Relaxed point defects in Zn3SiAl6P4Se8 (P2)

Each is one defect in a periodic cell, named by the atoms that it adds and removes. Nearby atoms may have rearranged, and its site needn't be the most stable one. Unless it was free, the lattice is the bulk crystal's, which may come from another functional.

Al in place of one Se atom (Al25P16Se31Si4Zn12, charge -2, atomic moments summing to 0.3 μB), loosely relaxed in r2SCAN:
88
Lattice="-0.0328 0 10.968 -10.8244 0 -5.4701 0 -16.6374 0" pbc="T T T"
Zn -10.607 -0.035 -5.283
P -9.489 -4.193 -4.124
Se -9.555 -9.775 -3.994
Al -9.168 -15.458 -3.832
Al -8.142 -5.577 -2.768
Zn -10.683 -13.994 -2.688
Al -8.095 -11.235 -2.724
Se -6.633 -9.769 -1.451
Se -9.558 -7.036 -1.469
Se -4.032 -1.398 -1.469
Se -6.975 -15.219 -1.388
Se -4.146 -7.036 -1.441
P -6.799 -4.208 -1.395
Se -9.481 -1.408 -1.433
P -3.986 -12.579 -1.291
P -9.451 -12.512 -1.262
Zn -5.426 -16.566 -0.02
Si -2.638 -13.863 0.031
Si -8.143 -13.8 0.038
Al -5.392 -11.222 0.033
Zn -8.133 -8.454 -0.02
Zn -2.706 -8.455 -0.007
Al -5.453 -5.587 -0.02
Al -2.751 -2.852 -0.026
Al -8.152 -2.829 -0.01
Al -10.816 -11.186 0.079
P -9.497 -4.243 1.34
P -4.108 -4.229 1.349
Se -9.315 -15.26 1.386
Se -3.87 -15.277 1.371
P -6.796 -12.558 1.369
P -1.328 -12.618 1.39
Se -6.721 -7.033 1.425
Se -1.299 -7.014 1.423
Se -1.491 -1.452 1.411
Se -6.841 -1.39 1.42
Se -4.148 -9.759 1.498
Se -9.578 -9.689 1.522
Al -2.67 -11.246 2.74
Al -8.151 -5.592 2.73
Al -2.744 -5.584 2.72
Al -5.445 -2.844 2.724
Al -0.064 -2.846 2.706
Zn -10.812 -13.861 2.827
Zn -5.375 -13.865 2.752
Al -8.147 -11.203 2.772
Se -1.243 -9.773 4.028
Se -6.658 -9.74 4.018
Se -4.16 -7.027 4.035
Se -9.468 -1.458 3.955
Se -4.038 -1.405 4.033
Se -6.882 -15.237 4.063
Se -9.578 -7.013 4.058
P -6.804 -4.213 4.093
P -1.39 -4.227 4.094
Se -1.587 -15.221 4.159
P -9.382 -12.585 4.182
P -4.016 -12.548 4.179
Al -0.024 -5.601 5.446
Al -8.178 -2.817 5.439
Zn -5.444 -16.564 5.461
Zn -0.056 -16.568 5.483
Si -2.746 -13.845 5.545
Al -10.804 -11.282 5.514
Al -5.399 -11.17 5.511
Zn -8.151 -8.46 5.476
Zn -2.719 -8.442 5.461
Al -5.447 -5.571 5.465
Al -2.741 -2.838 5.465
Si -8.116 -13.946 5.624
P -6.77 -12.514 6.814
P -4.096 -4.216 6.846
Se -3.937 -15.271 6.922
P -1.391 -12.58 6.859
Se -6.733 -7.015 6.905
Se -1.307 -7.032 6.904
Se -6.883 -1.383 6.903
Se -1.455 -1.413 6.913
Se -4.135 -9.729 6.985
Zn -5.433 -13.801 8.234
Al -2.756 -5.606 8.204
Al -0.043 -2.892 8.177
Al -5.474 -2.843 8.198
Al -2.71 -11.221 8.258
Se -1.25 -9.787 9.535
P -1.425 -4.227 9.559
Se -1.485 -15.28 9.669
Al -0.054 -5.561 10.946

Al in place of one P atom (Al25P15Se32Si4Zn12, charge -2), relaxed in r2SCAN:
88
Lattice="-0.0328 0 10.968 -10.8244 0 -5.4701 0 -16.6374 0" pbc="T T T"
Se -9.283 -15.307 -4.15
Se -9.572 -9.708 -4.083
P -9.464 -4.209 -4.089
Zn -5.511 -13.892 -2.74
Al -8.101 -11.174 -2.744
Al -8.119 -5.598 -2.73
Al -10.827 -2.843 -2.726
Se -3.974 -1.417 -1.452
Al -9.515 -12.603 -1.37
Se -6.592 -9.686 -1.444
Se -9.537 -7.036 -1.417
Se -4.12 -7.011 -1.435
P -6.772 -4.208 -1.373
Se -9.438 -1.382 -1.431
Se -6.905 -15.364 -1.33
P -4.122 -12.593 -1.343
Zn -10.83 -16.552 0.045
Zn -5.368 -16.624 0.001
Si -8.142 -13.896 0.042
Si -2.752 -13.827 -0.042
Al -5.466 -11.221 0.029
Zn -8.128 -8.502 0.04
Zn -2.715 -8.461 0.011
Al -10.836 -5.587 -0.001
Al -5.412 -5.57 0.001
Al -8.128 -2.819 -0.004
Al -2.691 -2.838 -0.001
P -1.413 -12.613 1.282
Se -3.861 -15.275 1.375
P -6.789 -12.614 1.389
Se -6.7 -7.002 1.437
Se -1.282 -7.021 1.435
P -9.483 -4.208 1.361
P -4.053 -4.209 1.374
Se -6.811 -1.411 1.448
Se -1.396 -1.393 1.429
Se -9.296 -15.374 1.498
Se -4.147 -9.791 1.486
Se -9.591 -9.677 1.599
Zn -10.837 -13.871 2.722
Zn -0.085 -13.91 2.731
Al -8.121 -11.214 2.734
Al -2.644 -11.222 2.75
Al -8.137 -5.574 2.734
Al -2.718 -5.591 2.739
Al -10.843 -2.863 2.742
Al -5.429 -2.867 2.749
Zn -5.37 -13.853 2.767
Se -6.645 -9.767 3.999
Se -1.3 -9.684 4.027
Se -9.573 -6.992 4.037
Se -4.176 -6.999 4.043
Se -9.444 -1.414 4.037
Se -4.032 -1.412 4.043
Se -1.632 -15.364 4.14
Se -6.925 -15.269 4.103
P -9.449 -12.58 4.141
P -6.804 -4.204 4.119
P -1.37 -4.213 4.102
P -3.967 -12.585 4.153
Al -5.4 -11.242 5.45
Zn -8.144 -8.45 5.431
Zn -10.854 -16.574 5.455
Zn -5.427 -16.594 5.498
Si -8.138 -13.853 5.478
Si -2.7 -13.862 5.518
Al -10.841 -11.234 5.495
Al -0.02 -11.158 5.532
Zn -2.778 -8.442 5.475
Al -10.847 -5.574 5.501
Al -5.448 -5.564 5.488
Al -8.152 -2.826 5.497
Al -2.723 -2.837 5.483
P -6.814 -12.555 6.766
Se -3.933 -15.26 6.889
P -1.449 -12.551 6.869
Se -6.732 -7.021 6.907
Se -1.322 -7.018 6.904
P -4.078 -4.213 6.858
Se -6.842 -1.399 6.94
Se -1.428 -1.415 6.926
Se -4.221 -9.767 6.958
Al -2.726 -5.582 8.228
Al -5.435 -2.855 8.23
Al -2.804 -11.246 8.251
Se -1.317 -9.795 9.496
Se -1.583 -15.26 9.564
P -1.373 -4.215 9.594

Al in place of one Zn atom (Al25P16Se32Si4Zn11, charge +1), relaxed in r2SCAN:
88
Lattice="-0.0328 0 10.968 -10.8244 0 -5.4701 0 -16.6374 0" pbc="T T T"
Se -9.332 -15.31 -4.111
P -9.466 -4.209 -4.101
Se -9.579 -9.769 -3.999
Zn -5.415 -13.872 -2.736
Al -8.129 -11.215 -2.729
Al -8.114 -5.592 -2.73
Al -10.801 -2.861 -2.709
Se -6.665 -9.773 -1.466
Se -6.954 -15.28 -1.384
Se -9.556 -7.021 -1.429
Se -4.142 -7.028 -1.435
P -6.776 -4.205 -1.362
Se -9.414 -1.383 -1.437
Se -4.016 -1.38 -1.447
P -9.45 -12.589 -1.325
P -4.013 -12.592 -1.331
Zn -5.443 -16.626 0.005
Al 0 -16.633 0.001
Si -8.125 -13.861 0
Si -2.726 -13.859 0.029
Al -5.422 -11.223 0.006
Al 0 -11.211 -0.001
Zn -8.127 -8.425 0.008
Zn -2.71 -8.424 0.002
Al -5.418 -5.575 0.007
Al -8.123 -2.829 0.016
Al -2.734 -2.837 -0.025
P -6.821 -12.587 1.342
P -1.399 -12.582 1.335
Se -9.304 -15.285 1.378
Se -3.897 -15.29 1.385
Se -1.281 -7.024 1.444
P -9.488 -4.199 1.387
P -4.057 -4.2 1.379
Se -1.39 -1.356 1.432
Se -9.592 -9.767 1.482
Se -4.178 -9.769 1.469
Se -6.703 -7.02 1.451
Se -6.844 -1.385 1.473
Zn -10.816 -13.867 2.72
Zn -5.429 -13.868 2.749
Al -8.135 -11.209 2.749
Al -2.728 -11.209 2.748
Al -2.715 -5.587 2.746
Al -5.43 -2.854 2.748
Zn -0.046 -13.866 2.772
Al -8.143 -5.585 2.752
Se -6.684 -9.768 4.024
Se -1.268 -9.77 4.015
Se -9.576 -7.026 4.05
Se -4.156 -7.019 4.047
Se -4.015 -1.385 4.021
Se -6.96 -15.29 4.111
Se -1.554 -15.286 4.115
P -6.8 -4.2 4.118
P -1.371 -4.197 4.107
Se -9.471 -1.354 4.063
P -9.462 -12.585 4.159
P -4.039 -12.587 4.157
Zn -5.415 -16.627 5.49
Zn -0.017 -16.628 5.481
Si -8.133 -13.86 5.465
Si -2.733 -13.864 5.495
Al -5.442 -11.223 5.489
Al -0.017 -11.214 5.484
Zn -8.149 -8.424 5.494
Zn -2.73 -8.424 5.488
Al -10.856 -5.584 5.496
Al -5.44 -5.575 5.491
Al -0.017 -5.574 5.481
Al -8.127 -2.836 5.52
Al -2.736 -2.828 5.479
P -6.848 -12.593 6.826
P -1.412 -12.588 6.819
Se -3.907 -15.279 6.881
Se -6.716 -7.028 6.932
Se -1.301 -7.02 6.925
P -4.08 -4.206 6.859
Se -6.844 -1.381 6.942
Se -1.442 -1.385 6.933
Se -4.194 -9.775 6.96
Al -2.731 -11.214 8.227
Al -2.743 -5.592 8.227
Al -5.445 -2.86 8.231
Al -0.056 -2.863 8.206
Se -1.28 -9.769 9.497
Se -1.525 -15.311 9.61
P -1.392 -4.209 9.598

Si in place of one Se atom (Al24P16Se31Si5Zn12, charge -2), relaxed in r2SCAN:
88
Lattice="-0.0328 0 10.968 -10.8244 0 -5.4701 0 -16.6374 0" pbc="T T T"
Zn -10.657 -16.432 -5.352
P -9.479 -4.198 -4.11
Se -9.583 -9.779 -4.004
Si -9.135 -15.457 -3.896
Zn -10.666 -14.002 -2.851
Al -8.132 -5.574 -2.751
Al -8.117 -11.247 -2.738
Se -6.663 -9.763 -1.475
Se -9.554 -7.028 -1.452
Se -4.142 -7.032 -1.439
P -6.784 -4.213 -1.376
Se -9.443 -1.403 -1.429
Se -4.026 -1.394 -1.445
Se -6.935 -15.252 -1.332
P -9.459 -12.568 -1.31
P -4.027 -12.575 -1.322
Zn -5.408 -16.576 0.036
Si -8.141 -13.827 0.023
Si -2.681 -13.85 -0.004
Al -10.835 -11.219 0.022
Al -5.427 -11.216 0.007
Zn -8.136 -8.453 -0.013
Zn -2.715 -8.453 -0.004
Al -5.431 -5.577 -0.003
Al -8.143 -2.834 0.005
Al -2.718 -2.829 -0.007
P -1.377 -12.597 1.349
Se -9.324 -15.26 1.391
Se -3.872 -15.246 1.395
P -6.819 -12.558 1.357
Se -6.717 -7.03 1.43
Se -1.296 -7.02 1.428
P -9.493 -4.232 1.369
P -4.08 -4.214 1.366
Se -6.842 -1.398 1.447
Se -1.425 -1.41 1.396
Se -4.173 -9.767 1.481
Se -9.601 -9.732 1.481
Al -2.7 -11.239 2.734
Al -8.142 -5.588 2.746
Al -2.727 -5.58 2.732
Al -5.437 -2.849 2.742
Al -0.037 -2.828 2.712
Zn -5.441 -13.872 2.773
Al -8.165 -11.21 2.766
Se -1.254 -9.766 4.004
Se -6.684 -9.745 4.015
Se -4.152 -7.02 4.044
Se -9.474 -1.418 4.017
Se -4.045 -1.396 4.05
Se -6.956 -15.262 4.083
Se -1.55 -15.226 4.107
Se -9.572 -7.02 4.064
P -6.801 -4.208 4.112
P -1.377 -4.209 4.096
P -9.433 -12.583 4.16
P -4.041 -12.562 4.16
Zn -5.482 -16.564 5.476
Zn -0.031 -16.568 5.458
Si -2.736 -13.856 5.493
Al -10.842 -11.263 5.483
Al -5.455 -11.217 5.497
Zn -8.155 -8.457 5.5
Zn -2.724 -8.454 5.465
Al -5.441 -5.569 5.48
Al -0.018 -5.582 5.458
Al -8.172 -2.807 5.466
Al -2.73 -2.827 5.473
Si -8.243 -13.991 5.625
P -6.84 -12.569 6.802
P -1.421 -12.573 6.829
Se -3.93 -15.265 6.88
Se -6.727 -7.016 6.921
Se -1.303 -7.032 6.9
P -4.073 -4.22 6.851
Se -6.855 -1.406 6.933
Se -1.428 -1.401 6.912
Se -4.183 -9.752 6.954
Zn -5.471 -13.837 8.218
Al -2.742 -11.215 8.234
Al -2.738 -5.601 8.216
Al -5.446 -2.859 8.215
Al -0.024 -2.863 8.212
Zn -0.03 -13.851 8.264
Se -1.28 -9.772 9.505
Se -1.571 -15.28 9.593
P -1.405 -4.22 9.576
Al -0.042 -5.564 10.959

Si in place of one Se atom (Al24P16Se31Si5Zn12, charge -1, atomic moments summing to 0.4 μB), relaxed in r2SCAN:
88
Lattice="-0.0328 0 10.968 -10.8244 0 -5.4701 0 -16.6374 0" pbc="T T T"
Al -10.809 -11.257 -5.454
Zn -10.705 -0.014 -5.389
Si -9.382 -15.273 -4.065
P -9.48 -4.204 -4.116
Se -9.573 -9.771 -3.997
Al -8.136 -5.585 -2.752
Zn -10.737 -13.936 -2.704
Zn -5.409 -13.844 -2.726
Al -8.11 -11.223 -2.725
Se -6.65 -9.764 -1.455
Se -9.451 -1.393 -1.452
Se -4.021 -1.391 -1.471
Se -6.975 -15.25 -1.385
Se -9.557 -7.036 -1.445
Se -4.143 -7.031 -1.441
P -6.792 -4.208 -1.386
P -4.004 -12.584 -1.305
P -9.45 -12.539 -1.285
Zn -5.422 -16.594 -0.019
Si -2.664 -13.868 0.012
Si -8.142 -13.832 0.021
Al -5.408 -11.219 0.02
Zn -8.133 -8.448 0.003
Zn -2.713 -8.444 0.001
Al -5.438 -5.577 -0.012
Al -8.148 -2.827 -0.01
Al -2.736 -2.843 -0.022
Se -9.317 -15.267 1.39
Se -3.892 -15.267 1.372
P -6.807 -12.575 1.355
P -1.372 -12.602 1.377
Se -6.712 -7.026 1.433
Se -1.291 -7.022 1.431
P -9.493 -4.227 1.355
P -4.089 -4.215 1.359
Se -6.842 -1.386 1.427
Se -1.452 -1.431 1.414
Se -4.166 -9.763 1.492
Se -9.589 -9.741 1.51
Al -2.695 -11.224 2.75
Al -8.146 -5.587 2.737
Al -2.734 -5.584 2.726
Al -5.441 -2.845 2.729
Al -0.037 -2.85 2.716
Zn -10.841 -13.87 2.802
Zn -5.411 -13.869 2.767
Al -8.134 -11.213 2.771
Se -1.25 -9.756 4.02
Se -6.668 -9.747 4.019
Se -4.157 -7.026 4.038
Se -9.458 -1.434 3.989
Se -4.026 -1.398 4.026
Se -6.926 -15.268 4.094
Se -1.564 -15.243 4.133
Se -9.575 -7.019 4.056
P -6.801 -4.208 4.101
P -1.385 -4.217 4.095
P -9.426 -12.582 4.176
P -4.027 -12.564 4.172
Zn -5.434 -16.597 5.469
Zn -0.028 -16.596 5.471
Si -2.728 -13.85 5.517
Al -5.428 -11.201 5.501
Al -0.015 -11.199 5.516
Zn -8.151 -8.446 5.489
Zn -2.726 -8.435 5.473
Al -5.445 -5.573 5.471
Al -0.024 -5.587 5.457
Al -8.167 -2.823 5.461
Al -2.734 -2.834 5.471
Si -8.142 -13.909 5.561
P -6.805 -12.552 6.829
P -4.097 -4.208 6.847
Se -3.918 -15.272 6.89
P -1.406 -12.575 6.851
Se -6.726 -7.019 6.916
Se -1.307 -7.025 6.911
Se -6.872 -1.381 6.913
Se -1.441 -1.4 6.915
Se -4.169 -9.753 6.968
Al -2.753 -5.593 8.211
Al -0.041 -2.878 8.193
Al -5.467 -2.843 8.209
Al -2.727 -11.213 8.253
Se -1.263 -9.774 9.523
Se -1.531 -15.301 9.62
P -1.41 -4.221 9.573
Al -0.046 -5.57 10.954

Si in place of one Zn atom (Al24P16Se32Si5Zn11, charge +2), relaxed in r2SCAN:
88
Lattice="-0.0328 0 10.968 -10.8244 0 -5.4701 0 -16.6374 0" pbc="T T T"
P -9.463 -4.216 -4.11
Se -9.413 -15.214 -4.007
Se -9.565 -9.732 -4
Al -8.098 -11.168 -2.782
Si -10.827 -13.841 -2.738
Al -8.119 -5.589 -2.737
Al -10.831 -2.89 -2.729
Al -5.416 -2.854 -2.735
Se -9.384 -1.413 -1.485
Se -3.99 -1.386 -1.465
Se -6.926 -15.302 -1.397
P -9.484 -12.582 -1.386
Se -6.681 -9.788 -1.443
Se -9.566 -7.021 -1.432
Se -4.144 -7.031 -1.447
P -6.771 -4.216 -1.367
P -3.988 -12.601 -1.303
Si -8.122 -13.924 -0.016
Si -2.716 -13.924 0.024
Al -5.42 -11.24 0.006
Zn -8.132 -8.378 0.008
Zn -2.705 -8.377 -0.001
Al -5.419 -5.583 0.005
Al -8.117 -2.847 0.01
Al -2.724 -2.846 -0.001
Zn -10.76 -0.112 0.01
Zn -5.419 -0.058 0.004
Zn -0.078 -0.111 0.002
P -6.853 -12.601 1.313
Se -9.323 -15.295 1.365
Se -3.913 -15.302 1.405
P -1.36 -12.579 1.395
Se -1.275 -7.021 1.443
P -9.484 -4.196 1.389
P -4.068 -4.215 1.378
Se -9.594 -9.783 1.454
Se -4.161 -9.782 1.451
Se -6.696 -7.031 1.457
Se -6.85 -1.387 1.472
Se -1.455 -1.415 1.495
Zn -5.484 -13.899 2.745
Al -8.145 -11.212 2.739
Al -2.722 -5.589 2.749
Al -5.423 -2.854 2.745
Al -2.747 -11.165 2.79
Al -8.134 -5.577 2.75
Se -1.413 -15.199 4.02
Se -6.69 -9.773 4.007
Se -1.278 -9.731 4.01
Se -9.582 -7.026 4.031
Se -4.164 -7.033 4.045
Se -4.004 -1.372 4.022
P -4.069 -12.58 4.129
P -6.791 -4.198 4.12
P -1.376 -4.216 4.121
Se -9.434 -1.364 4.055
Se -7.026 -15.287 4.186
P -9.47 -12.581 4.163
Si -8.132 -13.791 5.507
Si -2.746 -13.796 5.475
Al -10.805 -11.176 5.499
Al -5.436 -11.188 5.488
Al -0.066 -11.174 5.479
Zn -8.134 -8.371 5.466
Zn -2.739 -8.371 5.515
Al -10.855 -5.574 5.484
Al -5.436 -5.568 5.489
Al -0.015 -5.574 5.496
Al -8.142 -2.83 5.499
Al -2.73 -2.831 5.48
Zn -5.437 -0.043 5.487
Se -3.85 -15.294 6.798
P -6.802 -12.578 6.848
P -1.403 -12.581 6.81
Se -6.708 -7.031 6.933
Se -1.289 -7.026 6.948
P -4.082 -4.198 6.858
Se -1.437 -1.366 6.924
Se -4.184 -9.774 6.972
Se -6.868 -1.371 6.955
Zn -5.39 -13.898 8.233
Zn -0.024 -13.893 8.221
Al -2.728 -11.214 8.238
Al -2.739 -5.578 8.229
Al -0.024 -2.842 8.226
Se -1.277 -9.787 9.523
Se -1.546 -15.293 9.612
P -1.389 -4.198 9.591

Si in place of one Zn atom (Al24P16Se32Si5Zn11, charge +1, atomic moments summing to 0.5 μB), loosely relaxed in r2SCAN:
88
Lattice="-0.0328 0 10.968 -10.8244 0 -5.4701 0 -16.6374 0" pbc="T T T"
Se -9.272 -15.175 -4.157
P -9.467 -4.21 -4.107
Se -9.569 -9.742 -4.004
Al -8.126 -11.216 -2.788
Zn -5.412 -13.87 -2.699
Al -8.12 -5.581 -2.735
Se -6.69 -9.806 -1.464
Se -9.413 -1.392 -1.465
Se -3.999 -1.388 -1.452
Se -6.953 -15.292 -1.38
P -9.522 -12.631 -1.414
Se -9.568 -7.014 -1.44
Se -4.136 -7.032 -1.435
P -6.773 -4.207 -1.368
P -3.987 -12.594 -1.294
Si -8.155 -13.911 -0.01
Si -2.682 -13.911 0.019
Al -5.42 -11.236 0.004
Zn -8.134 -8.397 -0.015
Zn -2.706 -8.397 0.025
Al -10.839 -5.57 0.02
Al -5.419 -5.578 0.005
Al -8.125 -2.831 0.006
Al -2.714 -2.832 0.005
Zn -10.83 -0.049 -0.004
Zn -5.419 -0.016 0.003
Zn -0.012 -0.047 0.014
P -6.852 -12.593 1.304
Se -9.343 -15.294 1.374
Se -3.887 -15.291 1.388
P -1.317 -12.631 1.424
Se -9.605 -9.79 1.423
Se -6.702 -7.031 1.445
P -9.482 -4.197 1.384
P -4.066 -4.207 1.378
Se -4.149 -9.808 1.474
Se -1.271 -7.015 1.451
Se -6.839 -1.387 1.462
Se -1.427 -1.391 1.475
Si -0.008 -14.022 2.741
Zn -5.428 -13.87 2.71
Al -8.145 -11.198 2.721
Al -8.135 -5.58 2.746
Al -2.719 -5.582 2.746
Al -0.008 -2.868 2.74
Al -5.423 -2.848 2.75
Zn -10.847 -13.871 2.752
Al -2.712 -11.217 2.8
Se -6.697 -9.749 4
Se -1.272 -9.74 4.015
Se -9.583 -7.02 4.036
Se -4.157 -7.024 4.043
Se -9.431 -1.375 4.047
Se -4.006 -1.381 4.038
Se -6.921 -15.297 4.06
P -9.437 -12.575 4.137
P -6.789 -4.204 4.116
P -1.372 -4.21 4.117
Se -1.569 -15.18 4.165
P -4.075 -12.57 4.163
Si -8.044 -13.822 5.403
Al -10.796 -11.225 5.515
Al -5.437 -11.165 5.488
Al -0.078 -11.225 5.461
Zn -8.139 -8.383 5.47
Zn -2.734 -8.384 5.51
Al -5.436 -5.571 5.489
Al -8.145 -2.833 5.492
Al -2.728 -2.834 5.486
Zn -5.436 -0.005 5.487
Si -2.825 -13.823 5.572
P -6.798 -12.57 6.816
P -1.437 -12.574 6.841
Se -3.952 -15.296 6.916
Se -6.714 -7.023 6.935
Se -1.289 -7.02 6.942
P -4.083 -4.205 6.862
Se -6.865 -1.38 6.939
Se -1.442 -1.376 6.932
Se -4.176 -9.752 6.979
Al -2.737 -5.58 8.233
Al -5.449 -2.848 8.229
Al -0.024 -2.843 8.224
Al -2.727 -11.198 8.26
Se -1.528 -15.293 9.602
Se -1.267 -9.787 9.554
P -1.389 -4.197 9.594
Al -0.033 -5.57 10.959

Al in place of one Si atom (Al49P32Se64Si7Zn24, charge -1), relaxed in r2SCAN:
176
Lattice="10.8735 0 -10.9819 0 16.6374 0 16.2447 0 5.4631" pbc="T T T"
Zn 10.849 0.018 -10.948
Se 15.006 9.617 -9.551
P 12.23 12.434 -9.613
Se 12.333 1.258 -9.537
Se 12.126 6.857 -9.517
Se 9.587 9.624 -9.539
Se 9.426 15.222 -9.519
Se 14.896 15.248 -9.546
Zn 10.883 2.732 -8.268
Al 13.613 5.421 -8.251
Al 16.286 13.786 -8.253
Zn 16.31 2.796 -8.249
Al 8.16 5.417 -8.242
Al 8.152 11.056 -8.231
Al 13.576 11.058 -8.248
Al 10.861 13.782 -8.243
Se 9.614 6.868 -6.971
Se 15.034 6.892 -6.953
Se 20.455 6.879 -6.973
Se 12.28 15.236 -6.955
Se 17.697 15.247 -6.961
Se 9.329 1.367 -6.869
Se 14.768 1.372 -6.881
Se 20.183 1.368 -6.873
P 12.259 4.058 -6.851
Se 12.14 9.624 -6.937
Se 17.561 9.616 -6.945
P 9.496 12.433 -6.866
P 14.925 12.43 -6.879
P 20.337 12.431 -6.881
P 6.836 4.062 -6.822
P 17.694 4.071 -6.826
P 23.093 4.065 -6.844
Zn 5.428 0.013 -5.472
Zn 10.866 0.013 -5.516
Zn 16.279 0.014 -5.511
Zn 21.707 0.009 -5.507
Si 8.146 2.774 -5.494
Si 13.569 2.786 -5.515
Si 18.997 2.79 -5.499
Si 24.412 2.786 -5.514
Al 5.427 5.411 -5.48
Al 10.864 5.41 -5.508
Al 16.28 5.43 -5.502
Al 21.701 5.428 -5.507
Zn 8.147 8.193 -5.494
Zn 13.567 8.226 -5.496
Zn 18.987 8.221 -5.505
Zn 24.399 8.226 -5.511
Al 5.44 11.069 -5.492
Al 10.853 11.068 -5.498
Al 16.278 11.069 -5.505
Al 21.69 11.068 -5.508
Al 8.146 13.816 -5.495
Al 13.566 13.804 -5.504
Al 18.986 13.813 -5.509
Al 24.402 13.794 -5.512
P 9.456 4.063 -4.166
P 14.879 4.063 -4.173
P 20.309 4.064 -4.166
P 25.728 4.062 -4.188
Se 6.964 1.367 -4.119
Se 12.382 1.367 -4.137
Se 17.802 1.368 -4.131
Se 23.221 1.369 -4.135
Se 4.154 9.624 -4.051
Se 9.571 9.613 -4.062
Se 14.997 9.623 -4.058
Se 20.411 9.618 -4.066
P 6.797 12.434 -4.123
P 12.214 12.43 -4.126
P 17.634 12.434 -4.134
P 23.046 12.425 -4.135
Se 9.447 15.249 -4.05
Se 14.861 15.244 -4.053
Se 20.28 15.248 -4.057
Se 6.679 6.869 -4.018
Se 12.099 6.873 -4.036
Se 17.531 6.876 -4.029
Se 22.945 6.876 -4.036
Se 4.014 15.235 -4.033
Zn 10.847 2.77 -2.767
Zn 16.268 2.775 -2.763
Zn 21.691 2.769 -2.757
Al 13.556 5.429 -2.767
Al 18.983 5.428 -2.759
Al 8.141 11.056 -2.758
Al 13.559 11.059 -2.759
Al 18.978 11.06 -2.767
Al 10.85 13.788 -2.759
Al 16.269 13.787 -2.763
Al 21.688 13.788 -2.767
Zn 5.41 2.734 -2.722
Al 8.132 5.417 -2.746
Al 2.717 11.058 -2.741
Al 5.433 13.782 -2.746
Se 3.961 1.259 -1.452
Se 4.169 6.856 -1.472
Se 9.592 6.875 -1.49
Se 15.007 6.877 -1.497
Se 20.438 6.874 -1.49
Se 12.126 9.617 -1.459
Se 17.541 9.623 -1.468
Se 22.967 9.612 -1.464
Se 6.867 15.222 -1.469
Se 12.257 15.248 -1.468
Se 17.676 15.245 -1.472
Se 23.09 15.25 -1.476
Se 9.317 1.369 -1.392
Se 14.735 1.367 -1.394
Se 20.156 1.367 -1.388
P 1.357 4.081 -1.368
P 12.231 4.064 -1.36
P 17.658 4.063 -1.354
Se 6.707 9.623 -1.45
P 4.063 12.434 -1.376
P 9.492 12.426 -1.391
P 14.903 12.434 -1.392
P 20.325 12.431 -1.4
P 6.808 4.063 -1.337
Zn 5.445 0.018 -0.039
Zn 10.83 0.01 -0.017
Zn 16.258 0.014 -0.013
Al 2.71 2.699 -0.004
Si 8.125 2.786 -0.013
Si 13.54 2.79 -0.027
Si 18.968 2.786 -0.012
Al 5.418 5.421 0.029
Al 10.837 5.427 -0.02
Al 16.258 5.431 -0.025
Zn 2.711 8.186 -0.005
Zn 8.139 8.225 -0.014
Zn 13.551 8.221 -0.019
Zn 18.971 8.227 -0.029
Al 0.003 11.066 -0.002
Al 5.417 11.066 -0.005
Al 10.847 11.068 -0.018
Al 16.26 11.069 -0.02
Al 2.71 13.821 -0.003
Al 8.136 13.793 -0.013
Al 13.551 13.813 -0.018
Al 18.972 13.805 -0.022
Se 12.354 1.369 1.349
P 9.444 4.064 1.317
P 14.845 4.07 1.3
P 20.277 4.058 1.325
Se 6.961 1.364 1.365
Se 17.769 1.373 1.356
P 4.063 4.08 1.363
Se 12.082 6.879 1.447
Se 17.502 6.893 1.427
Se 9.566 9.624 1.426
Se 14.977 9.617 1.419
P 6.78 12.424 1.367
P 12.2 12.432 1.355
P 17.614 12.43 1.352
Se 9.425 15.236 1.439
Se 14.84 15.246 1.435
Se 6.691 6.897 1.465
Zn 10.831 2.777 2.728
Zn 16.228 2.797 2.725
Al 8.129 5.435 2.73
Al 13.536 5.435 2.725
Al 18.924 5.422 2.725
Al 8.122 11.052 2.732
Al 13.541 11.053 2.724
Al 10.832 13.779 2.728
Al 16.252 13.786 2.727
Se 14.974 6.896 3.991
Se 12.099 9.623 4.03
Se 17.532 9.617 4.024
Se 12.239 15.236 4.018
Se 17.642 15.248 4.021
Se 14.704 1.363 4.091
P 14.885 12.424 4.089
Al 16.246 5.422 5.429
